Relaxed point defects in TiC2N4 (Pn-3m)

Each is one defect in a periodic cell, named by the atoms that it adds and removes. Nearby atoms may have rearranged, and its site needn't be the most stable one. Unless it was free, the lattice is the bulk crystal's, which may come from another functional.

N in place of one Ti atom (C16N33Ti7, charge -1), loosely relaxed in r2SCAN:
56
Lattice="7.1449 -7.1449 -7.1449 7.1449 7.1449 -7.1449 7.1449 -7.1449 7.1449" pbc="T T T"
N 12.758 -0.489 -12.085
C 12.172 -1.444 -11.706
N 11.54 -2.48 -11.292
Ti 10.614 3.668 -10.602
Ti 10.542 -3.689 -10.488
N 11.718 -4.835 -9.423
C 12.451 -5.495 -8.739
N 13.198 -6.176 -8.036
N 8.037 -1.103 -8.03
N 8.84 -5.298 -6.994
Ti 7.045 0.107 -7.045
N 13.407 -1.051 -6.225
N 15.48 -6.091 -5.965
C 9.359 -4.835 -6.038
N 8.248 1.186 -5.975
N 5.908 -0.906 -5.864
C 12.746 -1.666 -5.396
C 16.105 -5.343 -5.257
C 9.042 1.755 -5.272
C 5.231 -1.635 -5.186
N 9.931 -4.321 -5.013
N 12.107 -2.263 -4.565
N 9.855 2.325 -4.552
N 16.722 -4.572 -4.532
N 4.532 -2.355 -4.485
Ti 10.824 -3.472 -3.743
N 11.821 -4.712 -2.609
N 9.631 -2.409 -2.615
N 16.45 -2.203 -2.562
N 12.078 1.994 -2.416
N 9.951 -9.861 -2.338
N 4.506 -4.463 -2.257
C 15.571 -1.469 -2.289
N 16.429 -9.827 -2.248
N 14.65 -0.574 -2.167
C 8.97 -1.754 -1.853
C 12.614 1.104 -1.857
C 9.177 -9.066 -1.809
C 12.482 -5.334 -1.82
C 5.307 -5.25 -1.759
C 15.816 -9.043 -1.576
N 8.425 -8.292 -1.274
N 6.088 -6.011 -1.244
N 8.303 -1.083 -1.07
N 13.851 -0.707 -1.12
N 13.158 -5.962 -1.008
N 12.906 0.15 -1.03
Ti 7.282 -7.136 -0.223
Ti 7.235 -0.084 0.079
N 8.366 -6.057 0.812
N 6.23 -1.264 1.232
C 8.975 -5.4 1.655
C 5.604 -2.021 1.93
N 9.574 -4.759 2.476
N 4.983 -2.799 2.646
Ti 3.82 -3.807 3.687

N in place of one Ti atom (C16N33Ti7, charge +2, atomic moments summing to 2 μB), loosely relaxed in r2SCAN:
56
Lattice="7.1449 -7.1449 -7.1449 7.1449 7.1449 -7.1449 7.1449 -7.1449 7.1449" pbc="T T T"
N 13.912 -1.599 -11.966
C 12.898 -2.194 -11.632
N 11.889 -2.807 -11.293
Ti 10.512 -3.872 -10.412
C 8.791 -1.883 -8.792
N 8.134 -1.115 -8.127
N 13.114 -6.262 -7.979
Ti 14.382 -7.238 -6.962
N 8.494 -5.012 -6.902
N 13.31 -0.962 -6.246
N 8.221 1.16 -6.037
N 15.416 -6.043 -5.923
C 9.125 -4.64 -5.928
N 13.434 -8.418 -5.838
C 12.663 -1.616 -5.453
C 8.987 1.765 -5.318
C 16.055 -5.269 -5.244
N 9.762 -4.253 -4.949
N 12.017 -2.271 -4.658
N 16.689 -4.484 -4.559
N 9.762 2.364 -4.591
Ti 10.877 -3.371 -3.618
Ti 10.859 3.382 -3.475
N 11.867 -4.623 -2.639
N 9.75 -2.33 -2.543
N 9.809 -9.8 -2.39
N 11.958 2.05 -2.405
N 16.605 -9.791 -2.325
N 4.489 -4.374 -2.324
C 15.521 -1.368 -2.304
N 14.588 -0.487 -2.157
N 4.38 2.116 -2.2
C 9.045 -8.996 -1.873
C 12.532 -5.296 -1.867
C 5.272 -5.162 -1.815
C 9.065 -1.692 -1.759
C 12.522 1.184 -1.837
C 5.175 1.496 -1.511
N 8.292 -8.204 -1.347
N 6.047 -5.942 -1.301
N 13.192 -5.971 -1.108
N 13.818 -0.598 -1.088
N 8.378 -1.058 -0.989
N 12.865 0.256 -0.994
Ti 7.196 -7.071 -0.29
Ti 14.226 -7.062 0.049
N 8.281 -6.023 0.859
N 13.098 -8.079 1.164
C 8.912 -5.403 1.689
C 12.379 -8.755 1.869
C 5.595 -2.005 1.98
N 9.549 -4.779 2.519
N 11.652 -9.423 2.583
N 4.909 -2.748 2.661
Ti 10.572 -10.498 3.653
N 9.26 -9.23 4.533

N in place of one Ti atom (C16N33Ti7, charge -2, atomic moments summing to 0.7 μB), loosely relaxed in r2SCAN:
56
Lattice="7.1449 -7.1449 -7.1449 7.1449 7.1449 -7.1449 7.1449 -7.1449 7.1449" pbc="T T T"
N 12.726 -0.424 -11.97
C 12.156 -1.405 -11.633
N 11.541 -2.468 -11.264
Ti 10.595 3.687 -10.59
Ti 10.549 -3.697 -10.471
N 11.717 -4.843 -9.409
C 12.448 -5.506 -8.722
N 13.192 -6.187 -8.022
N 8.906 -5.287 -7.023
Ti 7.05 0.112 -7.043
N 13.419 -1.017 -6.235
C 9.405 -4.825 -6.057
N 15.48 -6.111 -5.975
N 8.242 1.171 -5.985
N 5.909 -0.878 -5.86
C 12.757 -1.638 -5.414
C 16.114 -5.356 -5.273
C 9.038 1.756 -5.282
C 5.227 -1.617 -5.189
N 9.953 -4.315 -5.016
N 16.742 -4.591 -4.562
N 12.114 -2.244 -4.593
N 9.837 2.343 -4.576
N 4.535 -2.349 -4.503
Ti 10.844 -3.447 -3.748
N 11.828 -4.686 -2.61
N 9.634 -2.405 -2.633
N 16.461 -2.272 -2.584
N 12.01 2.026 -2.422
N 9.928 -9.865 -2.327
C 15.547 -1.549 -2.286
N 16.426 -9.849 -2.24
N 4.492 -4.461 -2.24
N 14.636 -0.706 -2.142
C 8.969 -1.753 -1.869
C 12.549 1.099 -1.864
C 9.163 -9.065 -1.812
C 12.487 -5.318 -1.824
C 5.299 -5.241 -1.753
C 15.814 -9.056 -1.575
N 8.407 -8.273 -1.291
N 6.093 -6.001 -1.246
N 8.297 -1.088 -1.088
N 13.789 -0.764 -1.072
N 12.876 0.173 -1.102
N 13.157 -5.958 -1.021
N 15.181 -8.252 -0.896
Ti 7.299 -7.111 -0.247
Ti 7.235 -0.104 0.092
N 8.387 -6.024 0.791
N 6.273 -1.286 1.243
C 8.993 -5.378 1.644
C 5.637 -2.039 1.947
N 9.593 -4.746 2.472
N 5.009 -2.803 2.661
Ti 3.844 -3.832 3.719

N in place of one C atom (C15N33Ti8, charge +1), relaxed in r2SCAN:
56
Lattice="7.1449 -7.1449 -7.1449 7.1449 7.1449 -7.1449 7.1449 -7.1449 7.1449" pbc="T T T"
N 13.203 -1.077 -13.202
N 11.795 -4.658 -9.622
N 9.626 -2.502 -9.621
C 12.496 -5.359 -8.923
C 8.931 -1.795 -8.922
N 13.195 -6.061 -8.221
N 8.235 -1.09 -8.221
Ti 14.283 -7.137 -7.136
Ti 7.151 -0.008 -7.138
N 13.196 -8.216 -6.053
N 15.374 -6.062 -6.052
N 6.067 -1.089 -6.054
N 8.231 1.078 -6.054
N 8.246 -6.03 -6.03
N 13.198 -1.081 -6.044
C 12.495 -8.922 -5.359
N 8.916 -5.354 -5.359
C 16.075 -5.357 -5.357
C 5.367 -1.794 -5.358
C 12.504 -1.785 -5.355
C 8.928 1.789 -5.361
N 9.586 -4.677 -4.688
N 16.777 -4.653 -4.662
N 4.668 -2.501 -4.663
N 11.797 -2.503 -4.666
N 9.625 2.5 -4.667
Ti 3.581 -3.581 -3.581
Ti 3.563 3.564 -3.564
Ti 10.755 -3.533 -3.532
N 9.625 -9.626 -2.497
N 4.669 -4.658 -2.495
N 11.796 -4.661 -2.494
N 9.631 -2.497 -2.485
N 16.765 -2.492 -2.483
N 11.802 2.48 -2.489
C 8.93 -8.923 -1.793
C 5.366 -5.36 -1.793
C 12.504 -5.358 -1.785
C 8.94 -1.781 -1.779
C 16.073 -1.79 -1.789
C 12.493 1.777 -1.796
N 8.235 -8.218 -1.092
N 6.064 -6.062 -1.092
N 13.198 -6.056 -1.09
N 1.091 -1.074 -1.083
N 8.248 -1.078 -1.086
N 13.2 1.076 -1.088
Ti 7.15 -7.139 -0.005
Ti 14.241 -0.044 -0.045
N 8.23 -6.066 1.092
C 8.929 -5.361 1.789
C 12.497 -1.793 1.78
N 9.628 -4.656 2.486
N 4.648 -2.481 2.481
N 11.804 -2.496 2.472
Ti 3.562 -3.563 3.562

C in place of one N atom (C17N31Ti8, charge -1), loosely relaxed in r2SCAN:
56
Lattice="7.1449 -7.1449 -7.1449 7.1449 7.1449 -7.1449 7.1449 -7.1449 7.1449" pbc="T T T"
N 13.182 -1.101 -13.171
C 12.486 -1.802 -12.484
N 16.764 -2.487 -9.635
N 9.651 4.637 -9.65
C 12.503 -5.36 -8.928
C 8.927 -1.79 -8.927
N 13.206 -6.056 -8.228
N 8.238 -1.081 -8.227
Ti 14.288 -7.144 -7.143
Ti 7.145 -0.004 -7.143
C 8.217 -6.063 -6.053
N 15.377 -6.066 -6.055
N 13.212 -1.073 -6.077
N 8.233 1.074 -6.052
N 13.205 -8.22 -6.049
N 6.061 -1.08 -6.05
C 12.502 -8.926 -5.36
C 16.076 -5.36 -5.359
C 5.361 -1.789 -5.36
C 12.504 -1.786 -5.389
C 8.926 1.791 -5.363
C 8.95 -5.33 -5.324
N 16.774 -4.655 -4.664
N 11.806 -2.49 -4.702
N 9.617 2.509 -4.674
N 9.667 -4.615 -4.613
Ti 3.577 -3.577 -3.576
Ti 10.715 -3.573 -3.572
N 11.783 -11.779 -2.509
N 16.762 -9.642 -2.483
N 4.661 -4.661 -2.487
N 11.82 -4.672 -2.471
N 9.597 -2.481 -2.479
N 4.658 2.482 -2.483
C 8.929 -8.926 -1.788
C 5.36 -5.359 -1.785
C 12.51 -5.378 -1.779
C 1.815 -1.795 -1.796
C 8.908 -1.78 -1.781
C 12.485 1.802 -1.805
N 8.24 -8.221 -1.084
N 6.058 -6.057 -1.082
N 13.21 -6.086 -1.076
N 1.131 -1.093 -1.098
N 8.217 -1.069 -1.074
N 13.175 1.099 -1.114
Ti 7.145 -7.143 -0.003
Ti 14.278 -0.011 -0.008
N 8.226 -6.07 1.096
C 8.925 -5.365 1.792
N 11.805 -9.641 2.475
N 9.623 -4.661 2.488
N 4.655 -2.488 2.474
N 11.779 -2.515 2.5
Ti 3.566 -3.565 3.566
Ti 10.71 -3.579 3.578
